Relaxed structures from a DFT study of these cases:
- a Si dangling bond (backed by three C) with B in place of the Si near the interface of SiO2 on the polar faces of 4H-SiC
- a Si dangling bond (backed by three C) near the interface of SiO2 on the polar faces of 4H-SiC

They can include metastable forms and reference structures, such as a clean host or a free molecule. Learned potentials proposed many of the starting structures, and made any amorphous part.

A periodic cell (BC91H7O63Si119, charge -1, net moment 1 μB), relaxed in r2SCAN:
281
Lattice="11.0972 0 0 -0.4268 11.089 0 -0.8096 0.6209 25.9901" pbc="T T T"
C 4.064 4.632 0.499
C 4.936 1.631 0.644
C 3.174 7.622 0.621
C 7.965 1.038 0.732
C 0.977 5.298 0.724
C 6.161 6.859 0.694
C 8.278 9.025 0.693
C 10.855 0.109 0.757
C 1.89 2.379 0.755
C 10.019 3.048 0.779
C 7.038 3.886 0.772
C 9.188 6.064 0.81
C 0.187 8.286 0.796
C 5.308 9.813 0.777
C 2.322 10.557 0.754
Si 3.63 2.895 1.234
Si 2.758 5.85 1.17
Si 6.601 2.172 1.347
Si 5.742 5.126 1.292
Si 7.858 7.318 1.348
Si 4.882 8.082 1.33
Si 1.9 8.815 1.341
Si 7.037 10.318 1.27
Si 1.464 0.658 1.378
Si 0.611 3.575 1.382
Si 8.742 4.314 1.388
Si -0.221 6.582 1.433
Si 9.987 9.496 1.373
Si 4.038 11.039 1.361
Si 9.637 1.362 1.492
C 2.758 5.84 3.121
C 6.601 2.148 3.232
C 3.627 2.896 3.159
C 5.735 5.108 3.19
C 7.882 7.316 3.228
C 4.885 8.069 3.212
C 1.912 8.802 3.226
C 7.041 10.309 3.187
C 4.042 11.033 3.237
C 1.475 0.665 3.255
C 9.608 1.385 3.325
C 0.625 3.606 3.257
C 8.742 4.353 3.258
C -0.215 6.569 3.283
C 10.006 9.518 3.252
Si 5.317 3.384 3.845
Si 2.348 4.123 3.823
Si 4.456 6.338 3.825
Si 6.599 8.568 3.838
Si 6.178 0.426 3.863
Si 3.191 1.175 3.858
Si 0.217 1.892 3.921
Si 8.306 2.63 3.892
Si 10.452 4.841 3.893
Si 7.445 5.592 3.856
Si 1.504 7.069 3.852
Si 9.589 7.801 3.889
Si 3.614 9.303 3.866
Si 0.626 10.023 3.88
Si 8.733 10.748 3.899
C 5.322 3.379 5.742
C 2.352 4.123 5.73
C 7.451 5.594 5.744
C 4.464 6.341 5.726
C 1.503 7.071 5.743
C 6.601 8.563 5.734
C 6.179 0.416 5.753
C 3.193 1.17 5.757
C 0.209 1.894 5.791
C 8.306 2.631 5.77
C 10.452 4.847 5.768
C 9.594 7.805 5.767
C 3.617 9.301 5.757
C 0.63 10.027 5.77
C 8.733 10.753 5.776
Si 1.49 0.665 6.41
Si 9.588 1.393 6.394
Si 6.595 2.137 6.386
Si 3.621 2.891 6.394
Si 0.649 3.625 6.387
Si 8.738 4.361 6.382
Si 5.739 5.11 6.37
Si 2.772 5.842 6.388
Si -0.206 6.577 6.379
Si 7.876 7.325 6.372
Si 4.896 8.065 6.377
Si 1.917 8.795 6.396
Si 10.02 9.53 6.404
Si 7.025 10.276 6.402
Si 4.046 11.024 6.398
C 5.739 5.113 8.248
C -0.199 6.582 8.247
C 7.878 7.332 8.244
C 1.49 0.667 8.293
C 9.587 1.391 8.261
C 6.592 2.13 8.265
C 3.623 2.886 8.286
C 0.654 3.626 8.258
C 8.743 4.361 8.254
C 2.771 5.841 8.278
C 4.901 8.064 8.265
C 1.919 8.796 8.277
C 10.023 9.535 8.282
C 7.027 10.281 8.289
C 4.045 11.021 8.288
Si 7.884 0.92 8.927
Si 1.92 2.399 8.935
Si 10.049 3.109 8.862
Si 7.006 3.863 8.855
Si 4.044 4.611 8.934
Si 1.064 5.345 8.922
Si 9.183 6.118 8.852
Si 6.18 6.833 8.904
Si 3.202 7.566 8.926
Si 0.21 8.301 8.915
Si 8.31 9.046 8.917
Si 5.32 9.784 8.93
Si 2.341 10.518 8.932
Si -0.653 11.264 8.92
Si 4.892 1.654 8.95
C 10.058 3.097 10.719
C 7.002 3.857 10.704
C 9.199 6.128 10.697
C 7.887 0.926 10.834
C 1.918 2.403 10.836
C 4.045 4.619 10.829
C 1.064 5.329 10.813
C 6.19 6.834 10.798
C 3.217 7.571 10.814
C 0.203 8.303 10.792
C 8.31 9.048 10.808
C 5.322 9.788 10.828
C 2.336 10.511 10.812
C -0.658 11.274 10.808
C 4.89 1.655 10.873
Si 8.754 4.37 11.126
Si 1.489 0.663 11.423
Si 5.775 5.099 11.407
Si 7.915 7.296 11.412
Si 10.031 9.54 11.415
Si 9.598 1.428 11.464
Si 6.614 2.173 11.466
Si 3.609 2.913 11.508
Si 0.615 3.621 11.462
Si 2.746 5.873 11.488
Si -0.183 6.576 11.462
Si 4.914 8.062 11.47
Si 1.902 8.756 11.463
Si 7.032 10.28 11.452
Si 4.024 10.998 11.484
C 8.769 4.362 12.851
C 1.491 0.649 13.28
C 5.812 5.095 13.288
C 7.953 7.271 13.312
C 1.869 8.679 13.338
C 10.034 9.556 13.285
C 7.034 10.281 13.339
C 9.594 1.452 13.437
C 6.625 2.19 13.401
C 0.573 3.615 13.406
C 2.724 5.93 13.377
C -0.129 6.568 13.376
B 1.484 7.055 13.418
C 4.937 8.063 13.407
C 4.016 10.977 13.398
C 3.58 2.94 13.465
Si 7.653 5.449 13.823
Si 8.377 2.892 13.9
Si 10.246 4.828 13.873
Si 4.516 6.319 13.92
Si 9.68 7.802 13.887
Si 0.651 9.987 13.903
Si 8.746 10.776 13.941
Si 6.168 0.427 13.96
Si 3.167 1.154 13.965
Si 0.239 1.864 13.993
Si 5.339 3.431 13.977
Si 2.232 4.248 14.03
Si 6.685 8.521 13.972
Si 3.538 9.192 14.026
C 8.739 4.404 15.172
O 9.568 7.964 15.521
O 6.045 0.44 15.578
O 2.957 1.036 15.602
O 5.461 3.655 15.62
O 4.801 6.221 15.555
O 7 8.565 15.611
O 0.682 10.197 15.555
O 8.738 10.53 15.58
O 0.42 1.646 15.662
O 1.953 4.446 15.66
O 3.361 9.018 15.668
Si 8.495 9.016 16.141
Si 1.532 0.54 16.219
H 8.71 4.438 16.259
Si 5.153 4.968 16.521
O 2.301 6.809 16.885
Si 2.336 5.195 17.041
Si 6.176 0.734 17.139
H 10.367 1.731 17.072
Si 3.021 8.259 17.063
O 7.402 1.766 17.341
O 3.831 4.7 17.418
O 4.839 1.447 17.736
O 6.248 5.299 17.665
O 8.719 8.975 17.722
O 4.454 8.119 17.814
O 5.997 10.377 17.848
O 1.211 11.506 17.829
O 9.985 1.539 17.941
O 2.05 9.093 18.067
O 1.468 4.678 18.317
Si 8.574 2.15 18.381
O 8.687 3.772 18.536
Si 5.504 9.037 18.621
O 8.901 6.489 18.713
Si 8.338 7.996 18.942
Si 1.442 10.318 18.931
O 6.724 8.061 19.041
Si 4.504 2.224 19.119
O 2.945 2.641 19.221
Si 5.84 5.045 19.25
O 5.443 3.487 19.392
Si 8.655 5.081 19.492
Si 1.854 3.758 19.609
O 0.021 10.01 19.634
H 4.797 5.936 19.745
O 8.146 1.444 19.778
O 4.8 9.553 19.972
O 7.181 5.223 20.147
O 0.497 3.052 20.154
O 2.455 10.658 20.178
O 4.894 1.179 20.284
O 8.991 8.596 20.286
O 9.753 4.888 20.659
Si 4.014 10.769 20.661
Si 10.058 9.689 20.809
O 2.425 4.667 20.86
Si 8.66 1.171 21.276
Si -0.536 3.624 21.276
O 9.239 10.988 21.323
O 9.523 2.478 21.718
O 1.052 6.709 21.747
O -0.25 9.023 22.062
O 7.339 0.946 22.21
Si 1.649 5.254 22.162
O 4.505 10.679 22.208
O 0.402 4.229 22.478
Si 0.191 7.644 22.75
Si 5.612 11.522 23.057
O 9.968 6.796 23.201
O 2.531 5.507 23.498
O 5.217 1.564 23.838
O 1.143 7.927 24.037
O 8.84 4.458 24.095
O 4.109 3.698 24.22
O 9.773 2.032 24.313
O 5.079 5.988 24.304
O 3.938 8.18 24.264
O 6.681 8.24 24.276
O 2.394 10.118 24.332
O 8.707 10.379 24.328
O 6.156 10.641 24.286
O 0.002 11.231 24.33
O 2.619 1.585 24.366
Si 9.597 5.875 24.47
Si 3.677 5.175 24.602
Si 4.074 2.204 24.753
Si 5.323 7.51 24.818
Si 2.444 8.562 24.763
Si 7.315 9.67 24.83
Si 1.501 11.318 24.904
Si 9.636 11.624 24.885
Si 8.805 3.12 25.044
O 7.453 2.137 25.32
O -0.085 5.666 25.281
O 8.553 6.76 25.35
H 1 3.011 25.65
H 6.26 4.494 25.667
H -0.641 8.859 25.691
H 4.467 10.446 25.675

A periodic cell (BC91H7O63Si119), relaxed in r2SCAN:
281
Lattice="11.0972 0 0 -0.4268 11.089 0 -0.8096 0.6209 25.9901" pbc="T T T"
C 4.063 4.632 0.5
C 4.935 1.632 0.646
C 3.173 7.623 0.622
C 7.964 1.038 0.734
C 0.976 5.298 0.725
C 6.161 6.86 0.696
C 8.278 9.025 0.696
C 10.854 0.109 0.759
C 1.889 2.379 0.757
C 10.017 3.048 0.781
C 7.037 3.887 0.774
C 9.187 6.064 0.812
C 0.186 8.286 0.799
C 5.307 9.814 0.78
C 2.321 10.557 0.755
Si 3.629 2.896 1.231
Si 2.758 5.85 1.167
Si 6.599 2.172 1.346
Si 5.741 5.127 1.29
Si 7.857 7.319 1.347
Si 4.881 8.082 1.329
Si 1.899 8.816 1.339
Si 7.037 10.319 1.269
Si 1.463 0.658 1.376
Si 0.609 3.576 1.381
Si 8.741 4.314 1.387
Si -0.221 6.582 1.432
Si 9.986 9.497 1.372
Si 4.037 11.04 1.359
Si 9.637 1.362 1.492
C 2.757 5.841 3.123
C 6.6 2.149 3.235
C 3.626 2.896 3.161
C 5.734 5.109 3.192
C 7.881 7.317 3.231
C 4.884 8.069 3.214
C 1.911 8.803 3.229
C 7.039 10.309 3.19
C 4.04 11.034 3.24
C 1.474 0.666 3.257
C 9.607 1.386 3.328
C 0.624 3.606 3.26
C 8.741 4.354 3.261
C -0.216 6.569 3.286
C 10.005 9.519 3.255
Si 5.315 3.385 3.842
Si 2.346 4.123 3.819
Si 4.455 6.338 3.822
Si 1.503 7.069 3.848
Si 6.598 8.568 3.835
Si 6.176 0.427 3.861
Si 3.19 1.176 3.855
Si 0.216 1.893 3.919
Si 8.304 2.631 3.89
Si 10.451 4.841 3.89
Si 7.444 5.592 3.853
Si 9.587 7.802 3.886
Si 3.613 9.304 3.863
Si 0.625 10.024 3.877
Si 8.732 10.749 3.896
C 5.32 3.38 5.745
C 2.35 4.123 5.733
C 7.45 5.595 5.747
C 4.462 6.341 5.728
C 1.501 7.071 5.745
C 6.6 8.563 5.737
C 6.177 0.416 5.756
C 3.192 1.172 5.76
C 0.208 1.894 5.795
C 8.305 2.631 5.773
C 10.45 4.847 5.77
C 9.593 7.806 5.769
C 3.616 9.302 5.76
C 0.629 10.027 5.773
C 8.732 10.754 5.778
Si 1.49 0.666 6.406
Si 9.586 1.394 6.389
Si 6.593 2.138 6.382
Si 3.621 2.892 6.389
Si 0.648 3.626 6.382
Si 8.736 4.361 6.378
Si 5.738 5.11 6.365
Si 2.771 5.842 6.381
Si -0.208 6.577 6.372
Si 7.875 7.325 6.368
Si 4.894 8.065 6.372
Si 1.916 8.796 6.388
Si 10.018 9.53 6.4
Si 7.024 10.277 6.398
Si 4.044 11.025 6.393
C -0.201 6.583 8.248
C 7.877 7.332 8.247
C 1.49 0.668 8.298
C 9.586 1.392 8.262
C 6.591 2.131 8.267
C 3.623 2.888 8.291
C 0.653 3.626 8.261
C 8.742 4.362 8.258
C 5.737 5.113 8.252
C 2.769 5.842 8.28
C 4.9 8.065 8.268
C 1.917 8.796 8.279
C 10.021 9.536 8.285
C 7.025 10.281 8.29
C 4.042 11.022 8.293
Si 9.181 6.118 8.843
Si 7.883 0.92 8.923
Si 4.892 1.655 8.947
Si 1.92 2.399 8.931
Si 10.047 3.107 8.857
Si 7.004 3.862 8.851
Si 4.043 4.612 8.926
Si 1.062 5.345 8.911
Si 6.179 6.833 8.899
Si 3.201 7.567 8.915
Si 0.209 8.302 8.904
Si 8.308 9.048 8.911
Si 5.32 9.786 8.926
Si 2.34 10.517 8.925
Si -0.655 11.267 8.915
C 10.058 3.096 10.719
C 6.999 3.857 10.706
C 9.192 6.127 10.701
C 7.886 0.927 10.835
C 1.918 2.404 10.837
C 4.048 4.616 10.84
C 1.063 5.339 10.818
C 6.188 6.835 10.798
C 3.209 7.568 10.817
C 0.207 8.297 10.794
C 8.31 9.049 10.807
C 5.322 9.789 10.829
C 2.335 10.511 10.822
C -0.658 11.274 10.807
C 4.889 1.656 10.877
Si 8.749 4.361 11.125
Si 1.482 0.667 11.423
Si 5.783 5.101 11.41
Si -0.217 6.57 11.423
Si 7.907 7.304 11.41
Si 1.907 8.778 11.434
Si 10.026 9.544 11.41
Si 9.595 1.427 11.463
Si 6.615 2.172 11.469
Si 3.608 2.905 11.513
Si 0.613 3.616 11.46
Si 2.767 5.853 11.454
Si 4.918 8.066 11.467
Si 7.032 10.283 11.451
Si 4.03 11 11.487
C 8.773 4.365 12.851
C 1.493 0.643 13.278
C 5.812 5.099 13.29
C 7.96 7.273 13.308
C 1.86 8.641 13.342
C 10.031 9.561 13.28
C 7.033 10.283 13.34
C 9.593 1.453 13.439
C 6.626 2.193 13.406
C 0.572 3.608 13.403
C 2.693 5.952 13.38
C -0.1 6.584 13.382
C 4.944 8.065 13.405
C 4.013 10.975 13.401
C 3.579 2.946 13.469
B 1.483 7.056 13.525
Si 7.657 5.454 13.826
Si 8.38 2.895 13.903
Si 10.253 4.815 13.874
Si 4.526 6.331 13.921
Si 9.678 7.819 13.884
Si 0.638 9.989 13.902
Si 8.741 10.779 13.946
Si 6.169 0.428 13.97
Si 3.166 1.154 13.973
Si 0.238 1.855 13.998
Si 5.342 3.432 13.985
Si 2.22 4.236 14.033
Si 6.693 8.525 13.974
Si 3.553 9.189 14.029
C 8.753 4.423 15.173
O 4.78 6.212 15.548
O 9.573 7.96 15.515
O 0.696 10.192 15.546
O 6.043 0.437 15.581
O 2.958 1.036 15.605
O 5.465 3.661 15.622
O 7.006 8.558 15.609
O 8.745 10.522 15.579
O 0.424 1.64 15.66
O 1.956 4.455 15.653
O 3.349 9.017 15.659
Si 8.499 9.011 16.15
Si 1.536 0.536 16.228
H 8.734 4.462 16.26
Si 5.151 4.969 16.53
O 2.296 6.813 16.859
Si 2.332 5.198 17.047
Si 6.183 0.732 17.146
H 10.377 1.745 17.093
Si 3.021 8.261 17.068
O 7.414 1.761 17.332
O 3.825 4.703 17.416
O 4.845 1.446 17.735
O 6.246 5.31 17.663
O 8.728 8.966 17.724
O 4.46 8.12 17.798
O 6.006 10.37 17.84
O 1.21 11.498 17.831
O 9.987 1.532 17.953
O 2.048 9.091 18.064
O 1.462 4.679 18.314
Si 8.575 2.149 18.387
O 8.687 3.772 18.524
Si 5.508 9.034 18.619
O 8.906 6.484 18.706
Si 8.342 7.988 18.948
Si 1.44 10.312 18.941
O 6.727 8.054 19.032
Si 4.506 2.224 19.119
O 2.949 2.646 19.208
Si 5.847 5.046 19.254
O 5.449 3.487 19.378
Si 8.663 5.077 19.489
Si 1.855 3.758 19.61
O 0.019 10.001 19.634
H 4.801 5.935 19.746
O 8.137 1.446 19.78
O 4.795 9.551 19.962
O 7.189 5.222 20.144
O 0.502 3.045 20.151
O 2.456 10.655 20.18
O 4.893 1.177 20.282
O 8.99 8.59 20.29
O 9.762 4.881 20.652
Si 4.016 10.767 20.663
Si 10.056 9.685 20.814
O 2.427 4.671 20.854
Si 8.658 1.171 21.279
Si -0.53 3.618 21.277
O 9.235 10.986 21.316
O 9.526 2.475 21.715
O 1.052 6.709 21.747
O -0.25 9.023 22.065
O 7.339 0.945 22.213
Si 1.651 5.255 22.161
O 4.513 10.673 22.206
O 0.408 4.225 22.475
Si 0.192 7.642 22.753
Si 5.613 11.52 23.061
O 9.969 6.794 23.202
O 2.535 5.507 23.495
O 5.213 1.56 23.837
O 1.144 7.926 24.04
O 8.838 4.459 24.099
O 4.113 3.698 24.223
O 9.77 2.032 24.313
O 5.082 5.988 24.307
O 3.939 8.181 24.266
O 6.683 8.239 24.278
O 2.395 10.12 24.334
O 8.708 10.377 24.33
O 6.156 10.641 24.292
O 0.002 11.231 24.332
O 2.616 1.588 24.369
Si 9.596 5.876 24.471
Si 3.679 5.175 24.6
Si 4.073 2.203 24.752
Si 5.324 7.51 24.818
Si 2.445 8.562 24.762
Si 7.316 9.669 24.831
Si 1.501 11.319 24.903
Si 9.635 11.625 24.884
Si 8.803 3.12 25.043
O 7.45 2.137 25.324
O -0.086 5.663 25.284
O 8.555 6.763 25.354
H 0.998 3.012 25.652
H 6.259 4.494 25.67
H -0.642 8.86 25.694
H 4.467 10.447 25.677

A periodic cell (BC91H7O63Si119, charge +1, net moment 1 μB), relaxed in r2SCAN:
281
Lattice="11.0972 0 0 -0.4268 11.089 0 -0.8096 0.6209 25.9901" pbc="T T T"
C 4.061 4.63 0.497
C 4.933 1.63 0.643
C 3.173 7.621 0.618
C 7.965 1.036 0.726
C 0.972 5.293 0.715
C 6.162 6.857 0.692
C 8.278 9.023 0.692
C 10.854 0.107 0.755
C 1.888 2.378 0.754
C 10.015 3.044 0.777
C 7.034 3.883 0.77
C 9.189 6.059 0.802
C 0.188 8.284 0.795
C 5.306 9.812 0.776
C 2.321 10.556 0.751
Si 3.628 2.896 1.228
Si 2.758 5.852 1.162
Si 6.595 2.17 1.341
Si 5.738 5.126 1.285
Si 7.854 7.322 1.344
Si 4.88 8.082 1.324
Si 1.901 8.816 1.335
Si 7.034 10.318 1.262
Si 1.461 0.657 1.372
Si 0.605 3.572 1.378
Si 8.739 4.31 1.383
Si -0.222 6.586 1.431
Si 9.984 9.497 1.368
Si 4.035 11.039 1.355
Si 9.636 1.36 1.489
C 2.756 5.838 3.12
C 6.601 2.145 3.231
C 3.625 2.893 3.159
C 5.734 5.106 3.189
C 7.883 7.313 3.228
C 4.884 8.067 3.211
C 1.911 8.8 3.226
C 7.04 10.307 3.187
C 4.04 11.031 3.237
C 1.474 0.664 3.255
C 9.608 1.383 3.326
C 0.624 3.604 3.258
C 8.741 4.351 3.258
C -0.215 6.566 3.282
C 10.006 9.516 3.252
Si 5.314 3.383 3.84
Si 2.346 4.121 3.818
Si 4.454 6.337 3.82
Si 1.504 7.069 3.847
Si 6.597 8.567 3.833
Si 6.175 0.425 3.859
Si 3.19 1.175 3.854
Si 0.216 1.891 3.918
Si 8.303 2.628 3.888
Si 10.45 4.839 3.888
Si 7.442 5.59 3.852
Si 9.586 7.802 3.885
Si 3.612 9.303 3.862
Si 0.625 10.023 3.876
Si 8.731 10.747 3.895
C 5.321 3.376 5.743
C 2.351 4.12 5.732
C 7.45 5.591 5.746
C 4.463 6.338 5.726
C 1.502 7.068 5.744
C 6.601 8.56 5.735
C 6.178 0.413 5.755
C 3.192 1.168 5.759
C 0.209 1.891 5.794
C 8.305 2.628 5.771
C 10.451 4.845 5.768
C 9.594 7.803 5.768
C 3.617 9.299 5.758
C 0.631 10.025 5.772
C 8.733 10.75 5.777
Si 1.492 0.662 6.406
Si 9.588 1.39 6.389
Si 6.595 2.133 6.383
Si 3.622 2.888 6.389
Si 0.649 3.622 6.383
Si 8.737 4.358 6.378
Si 5.739 5.106 6.365
Si 2.772 5.838 6.382
Si -0.206 6.573 6.372
Si 7.877 7.321 6.368
Si 4.896 8.061 6.372
Si 1.918 8.793 6.389
Si 10.021 9.527 6.4
Si 7.026 10.273 6.398
Si 4.046 11.021 6.394
C -0.2 6.58 8.248
C 7.877 7.33 8.247
C 1.49 0.665 8.298
C 9.586 1.389 8.263
C 6.591 2.127 8.267
C 3.623 2.885 8.291
C 0.654 3.624 8.262
C 8.742 4.359 8.258
C 5.737 5.111 8.252
C 2.77 5.839 8.28
C 4.901 8.062 8.268
C 1.918 8.793 8.279
C 10.022 9.534 8.285
C 7.025 10.278 8.29
C 4.043 11.019 8.293
Si 9.183 6.114 8.845
Si 7.884 0.916 8.927
Si 1.921 2.395 8.934
Si 10.049 3.103 8.861
Si 7.005 3.857 8.854
Si 4.044 4.608 8.929
Si 1.064 5.342 8.914
Si 6.18 6.829 8.902
Si 3.203 7.563 8.918
Si 0.211 8.298 8.907
Si 8.31 9.044 8.915
Si 5.321 9.782 8.929
Si 2.342 10.513 8.928
Si -0.653 11.262 8.919
Si 4.893 1.65 8.951
C 10.059 3.093 10.722
C 6.999 3.854 10.706
C 9.192 6.125 10.702
C 7.886 0.925 10.837
C 1.918 2.402 10.838
C 4.047 4.614 10.841
C 1.063 5.337 10.819
C 6.187 6.832 10.799
C 3.209 7.566 10.818
C 0.207 8.295 10.795
C 8.309 9.046 10.808
C 5.321 9.786 10.83
C 2.335 10.509 10.823
C -0.659 11.273 10.809
C 4.888 1.653 10.878
Si 8.746 4.362 11.129
Si 1.481 0.667 11.429
Si 5.781 5.1 11.416
Si -0.219 6.568 11.43
Si 7.905 7.303 11.416
Si 1.905 8.778 11.44
Si 10.024 9.543 11.417
Si 9.593 1.425 11.472
Si 6.613 2.171 11.476
Si 3.607 2.905 11.521
Si 0.611 3.616 11.467
Si 2.765 5.852 11.461
Si 4.917 8.064 11.474
Si 7.03 10.282 11.458
Si 4.029 10.999 11.494
C 8.777 4.359 12.854
C 1.493 0.641 13.281
C 5.814 5.095 13.292
C 7.961 7.268 13.31
C 1.86 8.638 13.345
C 10.031 9.557 13.283
C 7.033 10.279 13.342
C 9.594 1.449 13.442
C 6.627 2.189 13.41
C 0.573 3.605 13.405
C 2.694 5.949 13.382
C -0.1 6.581 13.384
C 4.944 8.062 13.406
C 4.012 10.97 13.403
C 3.579 2.943 13.473
B 1.482 7.055 13.529
Si 7.657 5.45 13.833
Si 8.379 2.893 13.912
Si 10.252 4.812 13.882
Si 4.526 6.329 13.929
Si 9.677 7.816 13.893
Si 0.637 9.989 13.91
Si 6.168 0.425 13.979
Si 3.165 1.153 13.981
Si 0.237 1.853 14.008
Si 5.342 3.43 13.994
Si 2.219 4.235 14.042
Si 6.692 8.523 13.982
Si 3.552 9.186 14.038
Si 8.74 10.776 13.955
C 8.751 4.422 15.178
O 9.572 7.957 15.52
O 6.038 0.432 15.586
O 2.956 1.033 15.609
O 5.466 3.661 15.626
O 4.783 6.208 15.551
O 7.006 8.554 15.612
O 0.694 10.192 15.55
O 8.744 10.518 15.584
O 0.425 1.639 15.664
O 1.949 4.455 15.656
O 3.345 9.013 15.662
Si 1.534 0.535 16.238
Si 8.498 9.007 16.161
H 8.731 4.461 16.264
Si 5.148 4.967 16.54
O 2.292 6.81 16.857
H 10.38 1.751 17.114
Si 2.326 5.197 17.054
Si 3.016 8.258 17.076
Si 6.183 0.726 17.155
O 7.417 1.754 17.327
O 3.819 4.698 17.416
O 4.846 1.442 17.74
O 6.243 5.308 17.671
O 8.725 8.963 17.732
O 4.455 8.116 17.8
O 6.006 10.363 17.842
O 1.207 11.497 17.838
O 9.985 1.524 17.967
O 2.041 9.09 18.064
O 1.456 4.674 18.317
Si 8.571 2.146 18.391
O 8.684 3.77 18.519
Si 5.505 9.029 18.625
O 8.902 6.48 18.706
Si 1.434 10.308 18.948
O 6.722 8.048 19.037
Si 8.337 7.982 18.956
Si 4.503 2.22 19.125
O 2.945 2.643 19.207
Si 5.845 5.042 19.265
O 5.446 3.483 19.383
Si 8.662 5.072 19.488
Si 1.851 3.751 19.613
O 0.009 9.997 19.632
O 8.124 1.449 19.783
H 4.798 5.931 19.756
O 4.79 9.548 19.965
O 0.5 3.037 20.156
O 7.19 5.216 20.15
O 2.448 10.648 20.186
O 4.885 1.173 20.288
O 8.985 8.584 20.297
O 9.763 4.877 20.648
Si 4.008 10.762 20.666
Si 10.049 9.684 20.814
O 2.423 4.665 20.856
Si 8.651 1.17 21.278
Si -0.534 3.614 21.276
O 9.228 10.985 21.316
O 9.519 2.474 21.718
O 1.051 6.709 21.745
O -0.252 9.028 22.067
O 7.336 0.941 22.217
Si 1.645 5.253 22.157
O 4.505 10.667 22.21
O 0.4 4.226 22.478
Si 0.191 7.645 22.745
Si 5.609 11.513 23.057
O 9.967 6.796 23.198
O 2.527 5.506 23.497
O 5.214 1.552 23.843
O 1.14 7.926 24.038
O 8.832 4.459 24.098
O 4.114 3.697 24.221
O 9.77 2.029 24.312
O 5.082 5.984 24.307
O 3.941 8.179 24.263
O 6.689 8.231 24.279
O 2.399 10.119 24.332
O 8.708 10.373 24.328
O 6.151 10.633 24.291
O 0.001 11.225 24.329
O 2.611 1.59 24.368
Si 9.594 5.874 24.458
Si 3.677 5.173 24.591
Si 4.07 2.201 24.745
Si 5.324 7.507 24.809
Si 2.444 8.561 24.752
Si 7.315 9.665 24.822
Si 1.501 11.317 24.895
Si 9.635 11.621 24.876
Si 8.8 3.117 25.036
O 7.448 2.132 25.323
O -0.091 5.67 25.284
O 8.561 6.763 25.355
H 0.998 3.011 25.648
H 6.257 4.49 25.665
H -0.64 8.857 25.69
H 4.466 10.445 25.673
